Relaxed structures: amorphous AlTmO3 on GaN

The learned potential PET-MAD made the insulator by melting and quenching. DFT then relaxed each cell, the stacks only partly.

A periodic stack with two interfaces, and hydrogen caps where the channel is cut (Al23Ga120H18N120O78Tm23), relaxed in r2SCAN:
382
Lattice="9.5674 5.5237 0 -9.5674 5.5237 0 0 0 45.8386" pbc="T T T"
Ga 1.585 2.804 0.047
Ga -0.014 0.028 0.099
Ga 4.777 2.791 0.105
Ga -6.378 5.568 0.067
Ga -3.19 5.577 0.091
Ga 0.018 5.587 0.277
N -0.022 7.461 0.508
N -3.221 1.908 0.563
N -1.586 4.647 0.639
N 4.75 4.643 0.643
N 3.138 7.421 0.639
N -0.039 1.904 0.656
N 3.176 1.88 0.677
N -7.961 4.644 0.671
N -4.774 4.653 0.689
N 1.588 4.652 0.69
N 7.911 4.672 0.655
N -3.174 7.407 0.696
Ga -3.196 1.846 2.545
Ga -0.009 1.85 2.59
Ga 3.189 1.842 2.614
Ga -7.967 4.603 2.596
Ga -4.786 4.601 2.61
Ga -1.603 4.595 2.622
Ga 1.611 4.603 2.632
Ga 4.782 4.614 2.584
Ga 7.955 4.614 2.582
Ga -3.182 7.374 2.614
Ga 0 7.408 2.567
Ga 3.179 7.376 2.565
N 0 0 3.237
N -4.784 2.762 3.237
N -1.595 2.762 3.237
N 1.595 2.762 3.237
N 4.784 2.762 3.237
N -6.378 5.524 3.237
N -3.189 5.524 3.237
N 0 5.524 3.237
N 3.189 5.524 3.237
N 6.378 5.524 3.237
N -1.595 8.286 3.237
N 1.595 8.286 3.237
Ga 0 0 5.194
Ga -4.784 2.762 5.194
Ga -1.595 2.762 5.194
Ga 1.595 2.762 5.194
Ga 4.784 2.762 5.194
Ga -6.378 5.524 5.194
Ga -3.189 5.524 5.194
Ga 0 5.524 5.194
Ga 3.189 5.524 5.194
Ga 6.378 5.524 5.194
Ga -1.595 8.286 5.194
Ga 1.595 8.286 5.194
N -3.189 1.841 5.835
N 0 1.841 5.835
N 3.189 1.841 5.835
N -7.973 4.603 5.835
N -4.784 4.603 5.835
N -1.595 4.603 5.835
N 1.595 4.603 5.835
N 4.784 4.603 5.835
N 7.973 4.603 5.835
N -3.189 7.365 5.835
N 0 7.365 5.835
N 3.189 7.365 5.835
Ga -3.189 1.841 7.792
Ga 0 1.841 7.792
Ga 3.189 1.841 7.792
Ga -7.973 4.603 7.792
Ga -4.784 4.603 7.792
Ga -1.595 4.603 7.792
Ga 1.595 4.603 7.792
Ga 4.784 4.603 7.792
Ga 7.973 4.603 7.792
Ga -3.189 7.365 7.792
Ga 0 7.365 7.792
Ga 3.189 7.365 7.792
N 0 0 8.432
N -4.784 2.762 8.432
N -1.595 2.762 8.432
N 1.595 2.762 8.432
N 4.784 2.762 8.432
N -6.378 5.524 8.432
N -3.189 5.524 8.432
N 0 5.524 8.432
N 3.189 5.524 8.432
N 6.378 5.524 8.432
N -1.595 8.286 8.432
N 1.595 8.286 8.432
Ga 0 0 10.389
Ga -4.784 2.762 10.389
Ga -1.595 2.762 10.389
Ga 1.595 2.762 10.389
Ga 4.784 2.762 10.389
Ga -6.378 5.524 10.389
Ga -3.189 5.524 10.389
Ga 0 5.524 10.389
Ga 3.189 5.524 10.389
Ga 6.378 5.524 10.389
Ga -1.595 8.286 10.389
Ga 1.595 8.286 10.389
N -3.189 1.841 11.029
N 0 1.841 11.029
N 3.189 1.841 11.029
N -7.973 4.603 11.029
N -4.784 4.603 11.029
N -1.595 4.603 11.029
N 1.595 4.603 11.029
N 4.784 4.603 11.029
N 7.973 4.603 11.029
N -3.189 7.365 11.029
N 0 7.365 11.029
N 3.189 7.365 11.029
H -3.189 1.841 12.049
H 0 1.841 12.049
H 3.189 1.841 12.049
H -7.973 4.603 12.049
H -1.595 4.603 12.049
H 4.784 4.603 12.049
H -3.189 7.365 12.049
H 0 7.365 12.049
H 3.189 7.365 12.049
H -3.189 1.841 16.009
H 0 1.841 16.009
H 3.189 1.841 16.009
H -7.973 4.603 16.009
H -1.595 4.603 16.009
H 4.784 4.603 16.009
H -3.189 7.365 16.009
H 0 7.365 16.009
H 3.189 7.365 16.009
N -3.189 1.841 17.029
N 0 1.841 17.029
N 3.189 1.841 17.029
N -7.973 4.603 17.029
N -4.784 4.603 17.029
N -1.595 4.603 17.029
N 1.595 4.603 17.029
N 4.784 4.603 17.029
N 7.973 4.603 17.029
N -3.189 7.365 17.029
N 0 7.365 17.029
N 3.189 7.365 17.029
Ga 0 0 17.669
Ga -4.784 2.762 17.669
Ga -1.595 2.762 17.669
Ga 1.595 2.762 17.669
Ga 4.784 2.762 17.669
Ga -6.378 5.524 17.669
Ga -3.189 5.524 17.669
Ga 0 5.524 17.669
Ga 3.189 5.524 17.669
Ga 6.378 5.524 17.669
Ga -1.595 8.286 17.669
Ga 1.595 8.286 17.669
N 0 0 19.626
N -4.784 2.762 19.626
N -1.595 2.762 19.626
N 1.595 2.762 19.626
N 4.784 2.762 19.626
N -6.378 5.524 19.626
N -3.189 5.524 19.626
N 0 5.524 19.626
N 3.189 5.524 19.626
N 6.378 5.524 19.626
N -1.595 8.286 19.626
N 1.595 8.286 19.626
Ga -3.189 1.841 20.266
Ga 0 1.841 20.266
Ga 3.189 1.841 20.266
Ga -7.973 4.603 20.266
Ga -4.784 4.603 20.266
Ga -1.595 4.603 20.266
Ga 1.595 4.603 20.266
Ga 4.784 4.603 20.266
Ga 7.973 4.603 20.266
Ga -3.189 7.365 20.266
Ga 0 7.365 20.266
Ga 3.189 7.365 20.266
N -3.189 1.841 22.223
N 0 1.841 22.223
N 3.189 1.841 22.223
N -7.973 4.603 22.223
N -4.784 4.603 22.223
N -1.595 4.603 22.223
N 1.595 4.603 22.223
N 4.784 4.603 22.223
N 7.973 4.603 22.223
N -3.189 7.365 22.223
N 0 7.365 22.223
N 3.189 7.365 22.223
Ga 0 0 22.863
Ga -4.784 2.762 22.863
Ga -1.595 2.762 22.863
Ga 1.595 2.762 22.863
Ga 4.784 2.762 22.863
Ga -6.378 5.524 22.863
Ga -3.189 5.524 22.863
Ga 0 5.524 22.863
Ga 3.189 5.524 22.863
Ga 6.378 5.524 22.863
Ga -1.595 8.286 22.863
Ga 1.595 8.286 22.863
N 0 0 24.82
N -4.784 2.762 24.82
N -1.595 2.762 24.82
N 1.595 2.762 24.82
N 4.784 2.762 24.82
N -6.378 5.524 24.82
N -3.189 5.524 24.82
N 0 5.524 24.82
N 3.189 5.524 24.82
N 6.378 5.524 24.82
N -1.595 8.286 24.82
N 1.595 8.286 24.82
Ga -1.587 4.589 25.44
Ga 4.784 4.609 25.435
Ga -6.396 7.348 25.448
Ga -3.182 7.363 25.406
Ga -3.183 1.839 25.495
Ga 0.001 1.833 25.494
Ga -7.971 4.605 25.474
Ga -4.808 4.591 25.488
Ga 1.603 4.597 25.47
Ga 0.01 7.362 25.468
Ga 3.204 7.361 25.493
Ga -1.589 10.123 25.458
N -3.164 7.321 27.317
N -1.571 4.544 27.369
N 1.616 4.559 27.417
N 4.803 4.559 27.352
N -6.417 7.296 27.388
N 3.254 7.327 27.44
N -1.579 10.062 27.396
N 1.6 10.097 27.398
N 0.009 1.791 27.451
N -4.832 4.553 27.464
N 0.042 7.321 27.459
N 6.424 7.311 27.483
Ga -4.807 8.215 27.847
Ga -3.202 5.476 27.898
Ga 6.387 5.435 28.026
Ga 0.03 5.459 28.003
Ga -1.575 8.226 27.99
Ga 1.664 8.265 28.034
Ga -1.557 2.734 28.105
Ga 1.61 2.716 28.078
Ga 3.232 5.455 28.094
Ga -0.003 10.982 28.109
Ga -6.425 5.496 28.153
Ga 4.845 8.237 28.17
O -3.055 5.391 29.697
O -4.777 8.112 29.656
O 1.568 2.837 29.941
O 6.525 5.072 29.876
O -0.21 5.301 29.9
O 3.352 5.472 29.871
O -1.871 7.915 29.882
O 1.941 8.465 29.857
O 0.017 10.707 29.897
O -4.434 2.644 30.041
O -1.346 2.734 30.014
O -6.734 5.614 30.037
Al -3.339 8.901 30.298
Al -1.675 6.2 30.441
Al 0.117 3.623 30.583
Al 1.467 10.029 30.576
Tm 3.302 7.182 30.964
Tm 3.33 2.025 31.216
Tm 7.158 6.719 31.21
Tm -3.882 4.345 31.369
O -3.948 8.726 31.893
O -2.155 5.812 32.037
O -4.945 5.987 32.205
O 0.429 3.656 32.314
O 1.827 6.472 32.316
O 1.287 9.666 32.325
O -0.859 0.64 32.496
O 5.343 6.156 32.512
O 3.937 8.682 32.764
O -2.841 2.985 32.851
O 3.146 4.05 32.855
Al 4.841 4.467 32.854
Al 1.571 4.87 32.958
Al -0.225 10.153 33.163
O 2.432 1.534 33.348
Tm -3.321 7.023 33.288
O -1.59 9.141 33.617
Tm 0.347 1.871 33.738
Al 5.152 7.674 33.657
Tm -6.33 5.085 33.805
Tm 2.007 7.549 34.126
O 5.34 3.454 34.263
Al -2.361 3.735 34.548
O -8.972 5.319 34.572
O 1.029 5.385 34.557
O 3.914 6.738 34.675
O -2.005 5.524 34.847
O -4.712 6.305 34.832
Al -2.67 9.499 34.936
Tm 3.485 2.532 35.111
O -3.905 3.123 35.103
O -1.021 2.787 35.217
O 0.25 7.74 35.336
Al -0.347 6.048 35.443
O 6.368 5.492 35.586
O 2.749 9.302 35.626
Al 4.637 5.799 35.911
O 1.493 2.586 36.218
O 3.858 4.306 36.323
O -2.504 8.562 36.422
Tm 0.699 9.554 36.407
Al -0.164 2.168 36.645
Tm -3.361 6.518 36.675
Tm -5.045 3.214 37.048
O -0.383 0.416 37.051
O -5.597 7.136 37.091
O -0.661 5.816 37.192
O -3.385 4.527 37.544
O 5.013 6.582 37.452
Tm 6.355 4.708 37.708
Tm 2.719 3.567 37.945
O 0.722 8.327 38.226
O -0.629 2.617 38.348
O 2.027 5.532 38.338
Al 0.558 6.559 38.317
Al -5.368 6.532 38.689
Al -0.5 0.812 38.781
O 3.379 8.171 38.769
Tm -1.701 4.518 38.868
O -3.668 7.015 38.88
O 4.699 4.231 38.995
O 7.572 5.536 39.234
O -5.648 5.019 39.431
O -8.53 5.816 39.409
Tm 3.855 6.284 39.449
O 3.194 2.058 39.726
O -0.24 5.941 39.807
Tm 1.969 9.279 39.912
Tm -4.339 8.343 40.559
Al 1.915 1.168 40.693
O -2.877 4.272 40.735
Al -4.628 4.656 40.828
Al 7.031 5.604 40.935
O 5.519 6.466 40.966
Al 0.686 6.49 41.247
O 0.573 8.234 41.245
O 2.473 6.142 41.253
O 1.201 2.574 41.431
O -5.731 3.489 41.627
O -2.701 9.442 41.585
O 8.535 6.004 41.691
O -4.503 6.271 41.72
O -7.624 5.27 41.823
O 4.341 3.965 42.144
O 0.067 5.405 42.514
Tm 2.23 4.233 42.559
Tm -1.911 4.717 42.649
Tm 4.29 6.788 42.735
Tm -0.361 9.587 42.655
Tm -0.011 1.8 43.035
Al -6.647 4.174 43.057
Al 5.936 3.894 43.208
Al -4.646 6.449 43.449
O -1.545 3.056 43.91
O 5.905 5.528 43.937
O 1.572 8.819 43.866
O 2.945 5.664 44.03
O 4.346 8.497 44.022
O -1.949 8.751 43.951
O -0.009 0.054 44.15
O 1.548 2.904 44.097
O -6.065 5.596 44.053
O -3.18 5.653 44.068
O -4.554 8.078 44.109
Ga -1.683 8.392 45.741
Ga 1.622 8.384 45.668
Ga -4.85 2.841 45.793
Ga -1.616 2.813 45.772
Ga 3.163 5.587 45.816
Ga 6.324 5.585 45.753

A periodic stack with two interfaces, and hydrogen caps where the channel is cut (Al23Ga120H18N120O78Tm23), relaxed in r2SCAN:
382
Lattice="9.5674 5.5237 0 -9.5674 5.5237 0 0 0 45.1594" pbc="T T T"
Ga 1.536 2.705 0.014
Ga -6.387 5.443 0.049
Ga 6.343 5.481 0.017
Ga -4.804 8.217 0.012
Ga -1.639 8.207 -0.001
Ga 0.029 10.957 0.034
Ga -1.648 2.645 0.106
N -4.774 4.54 0.62
N -1.636 4.536 0.619
N 4.757 4.54 0.635
N 1.571 4.554 0.635
N -6.41 7.31 0.622
N -0.025 7.29 0.587
N 3.174 7.334 0.598
N -1.619 10.063 0.615
N -0.021 1.752 0.683
N -3.216 7.317 0.666
N 6.317 7.29 0.707
N 1.609 10.037 0.694
Ga 0.001 1.828 2.611
Ga -4.777 4.593 2.576
Ga -1.602 4.601 2.577
Ga 1.591 4.6 2.583
Ga 4.78 4.596 2.583
Ga -6.383 7.361 2.584
Ga -3.193 7.359 2.598
Ga -0.001 7.356 2.567
Ga 3.189 7.367 2.565
Ga 6.364 7.356 2.623
Ga -1.599 10.12 2.578
Ga 1.598 10.113 2.612
N 0 0 3.237
N -4.784 2.762 3.237
N -1.595 2.762 3.237
N 1.595 2.762 3.237
N 4.784 2.762 3.237
N -6.378 5.524 3.237
N -3.189 5.524 3.237
N 0 5.524 3.237
N 3.189 5.524 3.237
N 6.378 5.524 3.237
N -1.595 8.286 3.237
N 1.595 8.286 3.237
Ga 0 0 5.194
Ga -4.784 2.762 5.194
Ga -1.595 2.762 5.194
Ga 1.595 2.762 5.194
Ga 4.784 2.762 5.194
Ga -6.378 5.524 5.194
Ga -3.189 5.524 5.194
Ga 0 5.524 5.194
Ga 3.189 5.524 5.194
Ga 6.378 5.524 5.194
Ga -1.595 8.286 5.194
Ga 1.595 8.286 5.194
N -3.189 1.841 5.835
N 0 1.841 5.835
N 3.189 1.841 5.835
N -7.973 4.603 5.835
N -4.784 4.603 5.835
N -1.595 4.603 5.835
N 1.595 4.603 5.835
N 4.784 4.603 5.835
N 7.973 4.603 5.835
N -3.189 7.365 5.835
N 0 7.365 5.835
N 3.189 7.365 5.835
Ga -3.189 1.841 7.792
Ga 0 1.841 7.792
Ga 3.189 1.841 7.792
Ga -7.973 4.603 7.792
Ga -4.784 4.603 7.792
Ga -1.595 4.603 7.792
Ga 1.595 4.603 7.792
Ga 4.784 4.603 7.792
Ga 7.973 4.603 7.792
Ga -3.189 7.365 7.792
Ga 0 7.365 7.792
Ga 3.189 7.365 7.792
N 0 0 8.432
N -4.784 2.762 8.432
N -1.595 2.762 8.432
N 1.595 2.762 8.432
N 4.784 2.762 8.432
N -6.378 5.524 8.432
N -3.189 5.524 8.432
N 0 5.524 8.432
N 3.189 5.524 8.432
N 6.378 5.524 8.432
N -1.595 8.286 8.432
N 1.595 8.286 8.432
Ga 0 0 10.389
Ga -4.784 2.762 10.389
Ga -1.595 2.762 10.389
Ga 1.595 2.762 10.389
Ga 4.784 2.762 10.389
Ga -6.378 5.524 10.389
Ga -3.189 5.524 10.389
Ga 0 5.524 10.389
Ga 3.189 5.524 10.389
Ga 6.378 5.524 10.389
Ga -1.595 8.286 10.389
Ga 1.595 8.286 10.389
N -3.189 1.841 11.029
N 0 1.841 11.029
N 3.189 1.841 11.029
N -7.973 4.603 11.029
N -4.784 4.603 11.029
N -1.595 4.603 11.029
N 1.595 4.603 11.029
N 4.784 4.603 11.029
N 7.973 4.603 11.029
N -3.189 7.365 11.029
N 0 7.365 11.029
N 3.189 7.365 11.029
H -3.189 1.841 12.049
H 0 1.841 12.049
H 3.189 1.841 12.049
H -7.973 4.603 12.049
H -1.595 4.603 12.049
H 4.784 4.603 12.049
H -3.189 7.365 12.049
H 0 7.365 12.049
H 3.189 7.365 12.049
H -3.189 1.841 16.009
H 0 1.841 16.009
H 3.189 1.841 16.009
H -7.973 4.603 16.009
H -1.595 4.603 16.009
H 4.784 4.603 16.009
H -3.189 7.365 16.009
H 0 7.365 16.009
H 3.189 7.365 16.009
N -3.189 1.841 17.029
N 0 1.841 17.029
N 3.189 1.841 17.029
N -7.973 4.603 17.029
N -4.784 4.603 17.029
N -1.595 4.603 17.029
N 1.595 4.603 17.029
N 4.784 4.603 17.029
N 7.973 4.603 17.029
N -3.189 7.365 17.029
N 0 7.365 17.029
N 3.189 7.365 17.029
Ga 0 0 17.669
Ga -4.784 2.762 17.669
Ga -1.595 2.762 17.669
Ga 1.595 2.762 17.669
Ga 4.784 2.762 17.669
Ga -6.378 5.524 17.669
Ga -3.189 5.524 17.669
Ga 0 5.524 17.669
Ga 3.189 5.524 17.669
Ga 6.378 5.524 17.669
Ga -1.595 8.286 17.669
Ga 1.595 8.286 17.669
N 0 0 19.626
N -4.784 2.762 19.626
N -1.595 2.762 19.626
N 1.595 2.762 19.626
N 4.784 2.762 19.626
N -6.378 5.524 19.626
N -3.189 5.524 19.626
N 0 5.524 19.626
N 3.189 5.524 19.626
N 6.378 5.524 19.626
N -1.595 8.286 19.626
N 1.595 8.286 19.626
Ga -3.189 1.841 20.266
Ga 0 1.841 20.266
Ga 3.189 1.841 20.266
Ga -7.973 4.603 20.266
Ga -4.784 4.603 20.266
Ga -1.595 4.603 20.266
Ga 1.595 4.603 20.266
Ga 4.784 4.603 20.266
Ga 7.973 4.603 20.266
Ga -3.189 7.365 20.266
Ga 0 7.365 20.266
Ga 3.189 7.365 20.266
N -3.189 1.841 22.223
N 0 1.841 22.223
N 3.189 1.841 22.223
N -7.973 4.603 22.223
N -4.784 4.603 22.223
N -1.595 4.603 22.223
N 1.595 4.603 22.223
N 4.784 4.603 22.223
N 7.973 4.603 22.223
N -3.189 7.365 22.223
N 0 7.365 22.223
N 3.189 7.365 22.223
Ga 0 0 22.863
Ga -4.784 2.762 22.863
Ga -1.595 2.762 22.863
Ga 1.595 2.762 22.863
Ga 4.784 2.762 22.863
Ga -6.378 5.524 22.863
Ga -3.189 5.524 22.863
Ga 0 5.524 22.863
Ga 3.189 5.524 22.863
Ga 6.378 5.524 22.863
Ga -1.595 8.286 22.863
Ga 1.595 8.286 22.863
N 0 0 24.82
N -4.784 2.762 24.82
N -1.595 2.762 24.82
N 1.595 2.762 24.82
N 4.784 2.762 24.82
N -6.378 5.524 24.82
N -3.189 5.524 24.82
N 0 5.524 24.82
N 3.189 5.524 24.82
N 6.378 5.524 24.82
N -1.595 8.286 24.82
N 1.595 8.286 24.82
Ga 0.006 1.84 25.437
Ga -7.977 4.614 25.447
Ga -4.788 4.608 25.449
Ga -3.197 7.39 25.432
Ga -3.192 1.845 25.5
Ga 3.201 1.85 25.463
Ga -1.591 4.602 25.456
Ga 1.609 4.61 25.483
Ga 4.784 4.611 25.511
Ga 7.968 4.619 25.46
Ga 0 7.377 25.476
Ga 3.209 7.368 25.472
N 0.035 1.864 27.357
N 3.231 1.901 27.407
N -1.583 4.638 27.425
N -7.978 4.666 27.386
N -4.77 4.698 27.39
N 7.97 4.679 27.387
N 3.276 7.444 27.413
N -3.193 7.479 27.354
N -3.174 1.906 27.488
N 1.632 4.658 27.451
N 4.787 4.666 27.477
N 0.019 7.435 27.472
Ga -3.168 5.651 27.916
Ga -0.007 0.042 28.026
Ga -1.533 2.765 28.024
Ga 1.619 2.79 28.018
Ga -6.392 5.598 28.019
Ga 0.02 5.567 28.027
Ga -1.618 8.38 28.013
Ga 1.67 8.363 27.994
Ga 4.786 2.84 28.12
Ga -4.723 2.898 28.108
Ga 3.221 5.623 28.159
Ga 6.398 5.565 28.177
O -3.084 6.037 29.732
O 1.639 2.405 29.807
O -1.078 2.739 29.836
O 2.06 8.415 29.793
O -2.013 8.669 29.82
O -6.513 5.492 29.862
O 0.033 5.522 29.891
O 9.348 5.593 29.898
O -4.656 3.527 29.997
O 6.375 5.613 29.979
O 3.173 5.89 29.984
O -4.791 8.267 30.022
Al -6.349 3.905 30.592
Al 0.242 1.717 30.683
Al -0.81 4.234 30.734
Al -3.224 7.621 30.656
Al -0.961 9.758 30.846
Al -3.763 4.865 30.863
Tm 1.366 6.79 31.053
Tm -6.419 7.214 31.19
Tm 4.879 5.813 31.312
O -0.027 8.352 31.388
O -2.259 4.486 31.646
O -4.714 6.04 31.767
O 0.237 3.435 31.899
O 1.146 0.945 32.041
O 3.353 9.066 32.298
O -2.77 7.718 32.367
O 8.407 4.939 32.507
O 5.808 7.413 32.469
O 2.654 5.165 32.669
O 0.046 6.012 32.794
Al 1.044 4.56 32.986
O 3.516 2.667 33.298
Al -4.75 3.071 33.262
O 5.381 4.9 33.308
Al -9.007 5.379 33.32
Tm -0.814 7.941 33.334
Tm -1.745 4.583 33.733
O 0.9 9.199 33.743
Al 3.808 4.41 33.815
O -3.907 4.525 33.793
Tm 7.079 6.248 33.767
Tm -4.1 6.648 33.809
O -7.074 5.595 34.233
Al 2.549 9.253 34.325
O 0.449 4.016 34.521
O 3.76 7.889 34.48
O -0.321 0.675 34.644
Al 2.845 1.75 34.63
O -1.865 2.702 34.63
O -2.108 6.467 34.826
Al -0.117 2.376 35.232
O 3.418 4.648 35.523
O -5.33 7.119 35.681
O 1.63 2.204 35.788
O 6.734 6.366 36.019
O -0.411 8.21 36.061
O 2.317 9.24 36.119
Tm 4.303 6.755 36.415
Al -1.863 7.201 36.447
Al -2.403 2.59 36.522
O -4.068 3.247 36.512
Tm 1.365 4.42 36.597
O -2.894 8.624 36.61
Tm 8.091 4.782 36.728
O -0.681 3.155 36.767
Tm -7.259 5.757 36.809
Al 1.141 8.196 36.844
O 1.965 6.571 37.108
Tm 4.567 3.374 37.25
O -9.17 5.448 37.457
O 5.089 5.316 37.884
O -1.644 6.356 37.982
Al -4.317 3.4 38.238
O 2.407 3.9 38.286
O -2.689 2.615 38.471
O 3.999 7.748 38.482
O 1.205 8.481 38.584
O 7.855 4.649 38.837
O -6.656 5.869 38.777
Al 2.381 7.208 38.842
O -4.292 7.66 38.795
O -4.131 4.782 39.265
Tm 6.404 6.223 39.416
Al -5.096 6.273 39.446
Tm -2.257 8.108 39.433
Tm 0.669 10.361 39.531
Tm -1.861 4.633 39.557
Al 1.919 4.365 39.929
O 2.14 6.185 40.241
O 0.166 4.181 40.271
O -2.017 6.452 40.912
O -0.307 8.874 40.898
O 2.965 3.536 41.044
O 7.73 6.402 41.157
O -4.865 6.5 41.202
O 5.105 6.455 41.152
O -2.649 3.453 41.316
O -8.189 5.804 41.3
O -3.204 8.879 41.257
O 3.024 9.201 41.302
Tm -4.513 4.445 41.929
Tm 3.244 7.23 42.016
Tm 2.784 1.662 42.142
Tm 4.653 4.438 42.091
Tm -0.264 7.041 42.088
Tm -1.503 10.133 42.229
Tm -0.4 3.357 42.263
Al 6.521 7.245 42.313
Al -3.381 7.273 42.284
Al 1.75 9.947 42.465
O 1.529 8.147 43.206
O 4.992 8.131 43.228
O -0.144 5.24 43.268
O 3.26 5.533 43.33
O 6.329 5.516 43.319
O -3.414 5.729 43.292
O -1.79 8.005 43.279
O -4.804 8.13 43.298
O 1.312 2.619 43.356
O -6.47 5.292 43.366
O 0.221 10.423 43.45
O -1.758 2.303 43.484
Ga -0.031 5.42 45.117
Ga -3.21 5.5 45.109
Ga 3.163 5.471 45.147
Ga 1.562 8.227 45.122
Ga 4.797 8.222 45.123
